Relaxed structures from a DFT study of these cases:
- bis(cyclopentadienyl)dihydridomolybdenum adsorbed on a full inhibitor layer of bis(dimethylamino)dimethylsilane (bound by SiMe2(NMe2)2 → SiC6H17N2* + ½ H2; 2.0 per nm²) on bare Mo(110)
- the reaction MoCp2H2 → MoH(C5H5)2* + H* (MoCp2H2 = bis(cyclopentadienyl)dihydridomolybdenum) at a full inhibitor layer of bis(dimethylamino)dimethylsilane (bound by SiMe2(NMe2)2 → SiC6H17N2* + ½ H2; 2.0 per nm²) on bare Mo(110)
- the reaction MoCp2H2 → C10H11Mo* + H* (by C-H scission; MoCp2H2 = bis(cyclopentadienyl)dihydridomolybdenum) at a full inhibitor layer of bis(dimethylamino)dimethylsilane (bound by SiMe2(NMe2)2 → SiC6H17N2* + ½ H2; 2.0 per nm²) on bare Mo(110)
- the reaction [C6H17N2Si]* + MoCp2H2 → H* + [C6H17N2Si]MoH(C5H5)2* (MoCp2H2 = bis(cyclopentadienyl)dihydridomolybdenum) at a full inhibitor layer of bis(dimethylamino)dimethylsilane (bound by SiMe2(NMe2)2 → SiC6H17N2* + ½ H2; 2.0 per nm²) on bare Mo(110)
- bis(cyclopentadienyl)dihydridomolybdenum adsorbed on a full inhibitor layer of bis(dimethylamino)dimethylsilane (bound by SiMe2(NMe2)2 → SiC6H17N2* + ½ H2; 2.0 per nm²), less one molecule per cell, on bare Mo(110)
- the reaction MoCp2H2 → MoH(C5H5)2* + H* (MoCp2H2 = bis(cyclopentadienyl)dihydridomolybdenum) at a full inhibitor layer of bis(dimethylamino)dimethylsilane (bound by SiMe2(NMe2)2 → SiC6H17N2* + ½ H2; 2.0 per nm²), less one molecule per cell, on bare Mo(110)

They can include metastable forms and reference structures, such as a clean host or a free molecule. Learned potentials proposed many of the starting structures, and made any amorphous part.

A slab (C28H63Mo89N6Si3), relaxed in r2SCAN+rVV10 with the first 44 atoms held:
189
Lattice="12.9631 0 0 -6.1003 11.8623 0 0 0 30" pbc="T T F"
Mo 6.482 0 6
Mo 9.15 0.539 6
Mo 11.819 1.078 6
Mo 1.525 1.618 6
Mo 4.194 2.157 6
Mo 6.863 2.696 6
Mo 9.532 3.235 6
Mo -0.762 3.774 6
Mo 1.906 4.314 6
Mo 4.575 4.853 6
Mo 7.244 5.392 6
Mo -3.05 5.931 6
Mo -0.381 6.47 6
Mo 2.288 7.01 6
Mo 4.957 7.549 6
Mo 7.625 8.088 6
Mo -2.669 8.627 6
Mo 0 9.166 6
Mo 2.669 9.706 6
Mo 5.338 10.245 6
Mo -4.957 10.784 6
Mo -2.288 11.323 6
Mo 0 0 8.223
Mo 2.669 0.539 8.223
Mo 5.338 1.078 8.223
Mo 8.007 1.618 8.223
Mo 10.676 2.157 8.223
Mo 0.381 2.696 8.223
Mo 3.05 3.235 8.223
Mo 5.719 3.774 8.223
Mo 8.388 4.314 8.223
Mo -1.906 4.853 8.223
Mo 0.763 5.392 8.223
Mo 3.431 5.931 8.223
Mo 6.1 6.47 8.223
Mo 8.769 7.01 8.223
Mo -1.525 7.549 8.223
Mo 1.144 8.088 8.223
Mo 3.813 8.627 8.223
Mo 6.482 9.166 8.223
Mo -3.813 9.706 8.223
Mo -1.144 10.245 8.223
Mo 1.525 10.784 8.223
Mo 4.194 11.323 8.223
Mo 6.873 2.687 10.432
Mo -0.38 6.456 10.447
Mo 2.261 7.023 10.423
Mo 5.359 10.237 10.439
Mo -4.973 10.795 10.437
Mo 6.479 0.004 10.46
Mo 9.163 0.545 10.476
Mo 11.813 1.076 10.466
Mo 1.545 1.628 10.465
Mo 4.202 2.158 10.456
Mo 9.518 3.23 10.478
Mo -0.79 3.759 10.462
Mo 1.911 4.321 10.471
Mo 4.561 4.849 10.456
Mo 7.256 5.406 10.476
Mo -3.045 5.943 10.479
Mo 4.941 7.541 10.468
Mo 7.633 8.096 10.475
Mo -2.675 8.618 10.484
Mo -0.009 9.163 10.46
Mo 2.67 9.715 10.457
Mo -2.289 11.312 10.461
Mo 5.655 3.801 12.546
Mo 0.808 5.371 12.549
Mo 2.679 0.567 12.563
Mo 5.327 1.093 12.582
Mo 7.975 1.648 12.638
Mo 0.362 2.69 12.558
Mo 8.407 4.346 12.587
Mo -1.933 4.829 12.587
Mo 3.465 5.912 12.628
Mo 6.117 6.52 12.624
Mo 1.167 8.053 12.561
Mo 3.812 8.605 12.565
Mo 6.485 9.182 12.572
Mo -3.755 9.709 12.638
Mo -1.152 10.296 12.636
Mo 1.539 10.715 12.623
Mo 4.154 11.326 12.611
Mo 6.86 11.852 12.58
Mo 2.995 3.197 12.742
Mo -1.493 7.506 12.652
Mo 10.71 2.111 12.753
Mo 8.713 7.046 12.759
C 4.954 5.335 14.33
H 5.599 4.374 14.431
C -2.65 10.041 14.628
C 3.094 10.91 14.584
H 5.664 6.111 14.732
H -1.544 10.275 14.713
H 2 10.632 14.685
H 0.755 3.102 14.921
H -2.327 5.534 14.949
H 8.739 3.581 14.979
H -0.096 1.012 15.121
H 5.824 1.584 15.105
N 7.909 1.646 15.05
H 1.19 4.827 15.112
N -1.407 7.427 15.052
H 7.733 9.547 15.066
H 3.584 10.079 15.11
H 5.665 11.486 15.053
N 10.817 1.536 15.205
N 2.803 3.484 15.201
H -0.583 5.512 15.23
H 0.696 7.383 15.176
H 3.801 7.636 15.247
N 8.625 7.611 15.242
H 6.591 8.202 15.197
H -3.099 10.89 15.161
H 6.579 0.004 15.338
H 7.013 3.514 15.329
H 2.368 1.444 15.374
H -0.001 9.001 15.357
Si 9.304 0.631 15.505
C 11.929 0.602 15.522
C 7.967 3.033 15.533
C 1.399 3.813 15.461
C -1.507 6.028 15.486
Si -2.785 8.456 15.549
C 6.664 1.062 15.586
C -0.141 7.95 15.613
C 7.552 8.587 15.565
H 4.058 1.837 15.662
C 3.042 2.173 15.841
H 10.4 3.541 15.771
Si 3.893 4.823 15.756
H 9 5.604 15.842
H 7.317 6.093 15.866
H -0.897 3.036 15.971
C 11.033 2.716 16.07
C 8.335 6.427 16.076
C 3.41 7.504 16.262
H 2.553 8.181 16.371
H 1.151 3.733 16.53
N 3.003 6.128 16.467
H 12.042 0.485 16.609
H 8.167 3.094 16.616
H -1.67 5.934 16.574
H 6.591 1.201 16.675
H -0.112 7.825 16.705
H 7.476 8.748 16.651
H 2.834 2.212 16.916
H 5.507 3.222 16.88
H -4.638 11.75 16.877
H 4.18 7.825 16.986
H 10.858 2.474 17.128
H 8.405 6.663 17.147
C 4.929 4.103 17.153
C 9.192 0.366 17.374
C -2.653 8.649 17.42
H 5.633 4.87 17.492
H 2.307 11.499 17.593
H -1.846 9.342 17.672
C 2.406 5.935 17.775
H -3.568 9.065 17.846
H 4.028 11.82 17.765
H 8.966 1.274 17.941
H 0.604 1.907 17.919
H 1.469 6.502 17.859
H -2.451 7.706 17.936
C -4.591 11.607 17.945
H 4.305 3.828 18.01
H 2.175 4.883 17.955
H 3.57 0.419 18.428
H 6.354 10.776 18.416
H -0.674 3.851 18.587
H 3.071 6.271 18.587
C 2.625 0.023 18.768
C -5.645 11.114 18.762
H 2.23 2.311 19.171
Mo 0.865 1.377 19.49
H 10.851 1.785 19.541
C -0.462 3.295 19.486
C 11.757 2.181 19.97
C -5.158 11.089 20.109
C -3.81 11.575 20.114
H 1.362 4.307 20.253
C 0.618 3.536 20.368
H 7.26 10.735 20.969
H -3.15 11.642 20.963
C -0.561 1.739 21.172
C 0.576 2.577 21.414
H 12.066 0.935 21.806
H 1.249 2.526 22.253

A slab (C28H63Mo89N6Si3), relaxed in r2SCAN+rVV10 with the first 44 atoms held:
189
Lattice="12.9631 0 0 -6.1003 11.8623 0 0 0 30" pbc="T T F"
Mo 6.482 0 6
Mo 9.15 0.539 6
Mo 11.819 1.078 6
Mo 1.525 1.618 6
Mo 4.194 2.157 6
Mo 6.863 2.696 6
Mo 9.532 3.235 6
Mo -0.762 3.774 6
Mo 1.906 4.314 6
Mo 4.575 4.853 6
Mo 7.244 5.392 6
Mo -3.05 5.931 6
Mo -0.381 6.47 6
Mo 2.288 7.01 6
Mo 4.957 7.549 6
Mo 7.625 8.088 6
Mo -2.669 8.627 6
Mo 0 9.166 6
Mo 2.669 9.706 6
Mo 5.338 10.245 6
Mo -4.957 10.784 6
Mo -2.288 11.323 6
Mo 0 0 8.223
Mo 2.669 0.539 8.223
Mo 5.338 1.078 8.223
Mo 8.007 1.618 8.223
Mo 10.676 2.157 8.223
Mo 0.381 2.696 8.223
Mo 3.05 3.235 8.223
Mo 5.719 3.774 8.223
Mo 8.388 4.314 8.223
Mo -1.906 4.853 8.223
Mo 0.763 5.392 8.223
Mo 3.431 5.931 8.223
Mo 6.1 6.47 8.223
Mo 8.769 7.01 8.223
Mo -1.525 7.549 8.223
Mo 1.144 8.088 8.223
Mo 3.813 8.627 8.223
Mo 6.482 9.166 8.223
Mo -3.813 9.706 8.223
Mo -1.144 10.245 8.223
Mo 1.525 10.784 8.223
Mo 4.194 11.323 8.223
Mo 6.872 2.687 10.431
Mo -0.38 6.457 10.447
Mo 2.263 7.023 10.423
Mo 5.359 10.237 10.439
Mo -4.973 10.796 10.437
Mo 6.479 0.004 10.46
Mo 9.162 0.545 10.476
Mo 11.813 1.075 10.466
Mo 1.544 1.628 10.465
Mo 4.202 2.157 10.455
Mo 9.518 3.23 10.479
Mo -0.789 3.76 10.462
Mo 1.911 4.321 10.469
Mo 4.561 4.849 10.455
Mo 7.255 5.404 10.475
Mo -3.045 5.943 10.479
Mo 4.942 7.542 10.468
Mo 7.633 8.097 10.475
Mo -2.676 8.619 10.483
Mo -0.008 9.163 10.46
Mo 2.67 9.715 10.457
Mo -2.29 11.312 10.461
Mo 5.655 3.798 12.545
Mo 0.808 5.374 12.547
Mo 2.68 0.568 12.562
Mo 5.328 1.092 12.582
Mo 7.974 1.646 12.639
Mo 0.364 2.691 12.557
Mo 8.407 4.345 12.586
Mo -1.93 4.828 12.587
Mo 3.464 5.911 12.628
Mo 6.116 6.52 12.624
Mo 1.169 8.053 12.561
Mo 3.813 8.605 12.565
Mo 6.485 9.183 12.573
Mo -3.756 9.709 12.639
Mo -1.151 10.295 12.636
Mo 1.541 10.714 12.624
Mo 4.155 11.327 12.611
Mo 6.86 11.851 12.582
Mo 2.996 3.196 12.741
Mo -1.493 7.507 12.65
Mo 10.711 2.111 12.751
Mo 8.712 7.046 12.757
C 4.953 5.333 14.329
H 5.594 4.368 14.429
C -2.651 10.036 14.63
C 3.096 10.912 14.586
H 5.668 6.105 14.731
H -1.546 10.276 14.714
H 2.003 10.632 14.688
H 0.761 3.094 14.919
H -2.319 5.527 14.938
H 8.73 3.583 14.979
N -1.404 7.423 15.047
H 5.665 11.489 15.048
H -0.095 1.013 15.112
H 5.824 1.574 15.107
N 7.909 1.644 15.052
H 1.189 4.818 15.122
H 7.732 9.54 15.079
H 3.588 10.081 15.11
N 10.817 1.538 15.201
N 2.807 3.481 15.203
H -0.575 5.509 15.219
H 0.7 7.384 15.16
H 3.793 7.634 15.239
N 8.629 7.605 15.242
H 6.594 8.192 15.206
H -3.104 10.882 15.163
H 7.006 3.509 15.333
H 0.484 11.861 15.346
H 2.375 1.44 15.382
H -0.001 8.999 15.355
Si 9.306 0.633 15.507
C 11.93 0.605 15.516
C 7.963 3.032 15.535
C 1.402 3.804 15.465
C -1.5 6.022 15.477
Si -2.781 8.45 15.55
C 6.666 1.058 15.59
C -0.136 7.946 15.605
C 7.555 8.577 15.573
H 4.067 1.835 15.655
C 3.052 2.17 15.842
H 10.379 3.533 15.788
Si 3.893 4.822 15.756
H 9.012 5.598 15.834
H -0.904 3.061 15.935
H 7.327 6.078 15.854
C 11.036 2.719 16.064
C 8.342 6.416 16.069
C 3.41 7.502 16.257
H 2.556 8.182 16.375
H 1.153 3.716 16.533
N 3 6.127 16.463
H 12.045 0.489 16.602
H 8.165 3.094 16.617
H -1.663 5.925 16.564
H 6.592 1.201 16.678
H -0.102 7.813 16.696
H 7.483 8.733 16.66
H 2.853 2.21 16.919
H 5.505 3.223 16.888
H -4.655 11.753 16.852
H 4.187 7.82 16.975
H 10.897 2.469 17.125
H 8.409 6.647 17.143
C 4.929 4.106 17.156
C 9.198 0.375 17.377
C -2.641 8.636 17.422
H 5.634 4.874 17.493
H 2.318 11.505 17.603
H -1.837 9.333 17.67
C 2.404 5.936 17.772
H 4.037 11.838 17.77
H 8.966 1.286 17.937
H 0.603 1.893 17.921
H 1.469 6.506 17.857
H -2.431 7.692 17.933
H -3.557 9.046 17.855
C -4.602 11.595 17.917
H 4.304 3.837 18.013
H 2.168 4.884 17.951
H 3.563 0.397 18.396
H 6.346 10.759 18.39
H -0.644 3.837 18.615
H 3.07 6.269 18.584
C -5.65 11.091 18.734
C -3.48 11.861 18.736
H 2.238 2.278 19.17
Mo 0.871 1.343 19.484
H 10.861 1.77 19.541
C -0.439 3.266 19.507
C 11.771 2.152 19.975
C -5.155 11.047 20.077
C -3.806 11.53 20.081
H 1.395 4.252 20.285
C 0.643 3.487 20.392
H 7.268 10.679 20.935
H -3.141 11.585 20.927
C -0.552 1.691 21.172
C 0.593 2.515 21.425
H 12.068 0.881 21.796
H 1.268 2.444 22.262

A slab (C28H63Mo89N6Si3), relaxed in r2SCAN+rVV10 with the first 44 atoms held:
189
Lattice="12.9631 0 0 -6.1003 11.8623 0 0 0 30" pbc="T T F"
Mo 6.482 0 6
Mo 9.15 0.539 6
Mo 11.819 1.078 6
Mo 1.525 1.618 6
Mo 4.194 2.157 6
Mo 6.863 2.696 6
Mo 9.532 3.235 6
Mo -0.762 3.774 6
Mo 1.906 4.314 6
Mo 4.575 4.853 6
Mo 7.244 5.392 6
Mo -3.05 5.931 6
Mo -0.381 6.47 6
Mo 2.288 7.01 6
Mo 4.957 7.549 6
Mo 7.625 8.088 6
Mo -2.669 8.627 6
Mo 0 9.166 6
Mo 2.669 9.706 6
Mo 5.338 10.245 6
Mo -4.957 10.784 6
Mo -2.288 11.323 6
Mo 0 0 8.223
Mo 2.669 0.539 8.223
Mo 5.338 1.078 8.223
Mo 8.007 1.618 8.223
Mo 10.676 2.157 8.223
Mo 0.381 2.696 8.223
Mo 3.05 3.235 8.223
Mo 5.719 3.774 8.223
Mo 8.388 4.314 8.223
Mo -1.906 4.853 8.223
Mo 0.763 5.392 8.223
Mo 3.431 5.931 8.223
Mo 6.1 6.47 8.223
Mo 8.769 7.01 8.223
Mo -1.525 7.549 8.223
Mo 1.144 8.088 8.223
Mo 3.813 8.627 8.223
Mo 6.482 9.166 8.223
Mo -3.813 9.706 8.223
Mo -1.144 10.245 8.223
Mo 1.525 10.784 8.223
Mo 4.194 11.323 8.223
Mo 6.477 0.03 10.442
Mo -0.764 3.79 10.435
Mo -0.352 6.47 10.414
Mo 2.289 7.009 10.435
Mo 7.615 8.094 10.443
Mo -2.681 8.602 10.449
Mo 5.355 10.253 10.444
Mo -4.963 10.805 10.444
Mo -2.277 11.301 10.443
Mo 9.159 0.545 10.465
Mo 11.817 1.084 10.508
Mo 1.546 1.602 10.475
Mo 4.186 2.157 10.487
Mo 6.863 2.694 10.451
Mo 9.514 3.209 10.476
Mo 1.927 4.309 10.502
Mo 4.572 4.838 10.454
Mo 7.252 5.395 10.471
Mo -3.054 5.941 10.46
Mo 4.937 7.519 10.464
Mo -0.002 9.157 10.452
Mo 2.684 9.715 10.452
Mo -1.929 4.888 12.517
Mo 3.859 8.604 12.507
Mo 1.539 10.74 12.533
Mo 2.623 0.598 12.64
Mo 5.334 1.061 12.556
Mo 10.671 2.132 12.628
Mo 5.717 3.788 12.608
Mo 8.356 4.262 12.575
Mo 0.813 5.531 12.552
Mo 6.097 6.452 12.551
Mo -1.581 7.584 12.597
Mo 1.116 8.155 12.623
Mo 6.52 9.161 12.572
Mo -3.817 9.655 12.55
Mo -1.167 10.24 12.577
Mo 6.869 11.826 12.649
Mo 0.287 2.766 12.746
Mo 3.1 3.284 12.681
Mo 8.726 6.949 12.721
Mo 4.215 11.316 12.722
Mo 8.028 1.56 12.753
Mo 3.457 5.931 12.903
H 0.204 1.175 14.093
H 2.976 1.899 14.152
C 0.366 4.311 14.333
H 0.021 5.419 14.324
C -2.277 8.891 14.381
H -3.277 9.45 14.496
C -0.828 3.441 14.609
C 1.328 9.831 14.596
H -1.792 4 14.661
H -0.312 11.834 14.715
H 5.656 1.738 14.922
H 7.891 4.883 14.918
H 4.266 7.397 14.856
H 1.894 8.939 14.923
H -1.583 9.604 14.877
N 7.625 0.974 15.08
H 10.482 1.368 15.06
C 3.582 6.574 15.146
N 8.739 6.796 15.11
H 0.042 7.536 15.147
H 0.361 9.776 15.11
N 3.97 11.172 15.056
H -2.55 11.379 15.074
H 5.852 3.892 15.227
H 9.656 4.892 15.239
H 2.58 7.027 15.237
C 6.169 0.834 15.282
Mo 1.477 1.633 15.282
H 6.634 6.856 15.251
H 5.59 9.863 15.315
H 11.848 0.336 15.434
C 1.362 4.038 15.389
H 7.427 8.434 15.421
H -5.068 10.527 15.376
Si 2.228 11.209 15.43
H 2.238 4.653 15.51
C 8.71 5.371 15.477
H 4.006 9.1 15.526
C 10.781 0.465 15.594
H 7.492 2.958 15.723
H 4.158 3.78 15.671
C 7.501 7.376 15.674
Si -2.749 7.663 15.708
C 4.58 10.005 15.712
H 9.111 2.306 15.839
C -3.25 11.734 15.813
C -0.454 2.743 15.888
C 8.062 2.071 15.976
C -4.581 11.275 15.985
C 5.16 3.863 16.095
C -0.162 7.145 16.148
N -1.494 6.559 16.182
H 5.913 0.696 16.341
C 0.714 3.36 16.433
H 0.588 6.38 16.373
H 11.775 2.296 16.541
H 8.489 5.241 16.544
H 10.591 0.586 16.673
H 5.369 2.946 16.654
C 3.103 0.901 16.769
H 7.475 7.247 16.762
H 4.637 10.168 16.793
H 4.028 1.427 16.925
Si 4.096 6.225 16.904
H -0.037 7.961 16.882
C 0.936 0.163 17.031
H 7.874 1.82 17.03
N 5.312 5.003 16.959
H -4.008 9.286 17.214
C -3.222 8.54 17.302
C 2.069 10.989 17.299
H 12.895 0.054 17.409
C -1.667 5.825 17.433
H 5.661 8.173 17.373
C 1.917 1.069 17.521
H 1.001 3.389 17.469
H -0.948 5.003 17.469
H -2.666 5.4 17.515
H 2.296 9.952 17.558
H 1.039 11.171 17.619
H -2.332 9.052 17.682
H 7.168 4.405 17.758
C 4.798 7.702 17.843
N 2.762 5.709 17.937
H 2.718 11.63 17.9
H 1.88 7.613 18.02
H 4.039 8.471 17.983
C 6.184 4.757 18.086
H -3.529 7.819 18.066
H 3.404 3.727 18.218
H -1.499 6.463 18.315
H 1.794 1.737 18.357
C 1.997 6.721 18.636
H 6.341 5.666 18.666
H 5.784 3.987 18.766
C 2.941 4.543 18.776
H 5.094 7.382 18.847
H 0.989 6.357 18.871
H 1.968 4.191 19.146
H 2.47 7.027 19.586
H 3.559 4.741 19.67

A slab (C18H51Mo88N6Si3), relaxed in r2SCAN+rVV10 with the first 44 atoms held:
166
Lattice="12.9631 0 0 -6.1003 11.8623 0 0 0 27.5" pbc="T T F"
Mo 6.482 0 6
Mo 9.15 0.539 6
Mo 11.819 1.078 6
Mo 1.525 1.618 6
Mo 4.194 2.157 6
Mo 6.863 2.696 6
Mo 9.532 3.235 6
Mo -0.762 3.774 6
Mo 1.906 4.314 6
Mo 4.575 4.853 6
Mo 7.244 5.392 6
Mo -3.05 5.931 6
Mo -0.381 6.47 6
Mo 2.288 7.01 6
Mo 4.957 7.549 6
Mo 7.625 8.088 6
Mo -2.669 8.627 6
Mo 0 9.166 6
Mo 2.669 9.706 6
Mo 5.338 10.245 6
Mo -4.957 10.784 6
Mo -2.288 11.323 6
Mo 0 0 8.223
Mo 2.669 0.539 8.223
Mo 5.338 1.078 8.223
Mo 8.007 1.618 8.223
Mo 10.676 2.157 8.223
Mo 0.381 2.696 8.223
Mo 3.05 3.235 8.223
Mo 5.719 3.774 8.223
Mo 8.388 4.314 8.223
Mo -1.906 4.853 8.223
Mo 0.763 5.392 8.223
Mo 3.431 5.931 8.223
Mo 6.1 6.47 8.223
Mo 8.769 7.01 8.223
Mo -1.525 7.549 8.223
Mo 1.144 8.088 8.223
Mo 3.813 8.627 8.223
Mo 6.482 9.166 8.223
Mo -3.813 9.706 8.223
Mo -1.144 10.245 8.223
Mo 1.525 10.784 8.223
Mo 4.194 11.323 8.223
Mo 6.883 2.687 10.436
Mo 2.273 7.019 10.444
Mo -2.284 11.33 10.445
Mo 9.153 0.54 10.46
Mo 11.813 1.067 10.462
Mo 1.533 1.631 10.461
Mo 4.199 2.165 10.475
Mo 9.538 3.249 10.465
Mo -0.759 3.777 10.454
Mo 1.921 4.317 10.47
Mo 4.578 4.849 10.465
Mo 7.251 5.384 10.452
Mo -3.049 5.946 10.466
Mo -0.384 6.45 10.472
Mo 4.951 7.548 10.463
Mo 7.606 8.087 10.457
Mo -2.667 8.621 10.464
Mo -0.006 9.156 10.455
Mo 2.659 9.716 10.452
Mo 5.329 10.236 10.472
Mo -4.957 10.778 10.465
Mo 0.382 11.861 10.458
Mo 0.401 2.665 12.546
Mo -3.818 9.732 12.549
Mo 2.702 0.533 12.624
Mo 5.366 1.067 12.566
Mo 7.985 1.642 12.583
Mo 10.664 2.162 12.574
Mo 5.694 3.833 12.625
Mo 8.346 4.327 12.58
Mo 0.76 5.402 12.608
Mo 3.408 5.852 12.631
Mo 6.131 6.561 12.615
Mo 8.784 6.998 12.64
Mo 1.15 8.08 12.596
Mo 3.827 8.551 12.598
Mo -1.121 10.24 12.57
Mo 1.52 10.765 12.573
Mo 6.855 11.857 12.574
Mo 3.073 3.211 12.693
Mo -1.921 4.804 12.685
Mo -1.563 7.59 12.656
Mo 6.473 9.203 12.678
Mo 4.184 11.343 12.652
C 5.433 8.205 14.421
C 4.116 4.289 14.455
H 4.285 8.154 14.532
H 5.25 4.417 14.556
C -2.854 7.425 14.568
H 0.434 4.019 14.701
H 3.754 5.338 14.696
H 5.709 7.127 14.66
H 9 7.603 14.675
H 3.693 10.397 14.716
H 10.538 0.196 14.833
H 2.413 0.288 14.803
H 0.281 5.824 14.827
H -2.463 8.402 14.904
N -1.544 4.747 15.026
H 4.153 0.678 15.099
H 11.503 2.639 15.073
C -0.092 4.851 15.208
H 7.77 5.926 15.253
H -4.909 10.279 15.405
C 4.127 11.146 15.409
H 6.09 2.191 15.5
H 9.925 3.325 15.531
C 3.161 0.676 15.552
C 11.002 3.458 15.617
H 7.83 4.261 15.823
Si -2.386 6.169 15.826
H 0.701 1.71 15.861
N 2.783 1.969 16.034
H 3.286 11.475 16.037
Si 3.915 3.281 16.051
C 7.941 5.311 16.14
Si 5.713 8.937 16.148
N 5.215 10.599 16.168
H 0.192 4.803 16.262
H -3.665 9.424 16.337
H -2.939 11.776 16.344
C 5.574 2.495 16.418
H 2.345 5.759 16.355
C -4.672 9.856 16.387
H -0.379 7.45 16.498
C 1.463 1.979 16.612
H -1.662 3.387 16.674
N 9.233 5.581 16.727
N 7.318 8.858 16.764
H 6.222 3.209 16.93
H 7.137 5.525 16.859
H 3.596 8.04 16.944
H 11.915 0.557 17.046
H 1.224 2.962 17.015
C -1.18 6.935 17.038
H 5.472 1.61 17.05
H -4.636 10.684 17.112
H 4.86 6.859 17.276
C 4.629 7.928 17.287
C 5.506 11.407 17.339
H 1.385 1.248 17.431
N 3.508 4.329 17.373
C 2.493 5.356 17.36
H -1.719 7.688 17.62
H 1.525 4.983 17.733
H -0.714 6.243 17.741
H 6.314 10.963 17.922
H 9.245 3.854 17.962
C 9.375 4.945 18.021
H 2.777 6.185 18.016
H 8.643 7.781 17.975
C 7.652 8.242 18.034
H 4.627 11.505 17.994
H 6.94 7.461 18.293
H 4.671 8.281 18.322
H -2.608 5.146 18.455
H 4.474 3.05 18.739
C 3.693 3.81 18.717
H 8.615 5.327 18.716
H 7.666 8.976 18.856
H 2.771 3.361 19.12
H 3.988 4.619 19.398
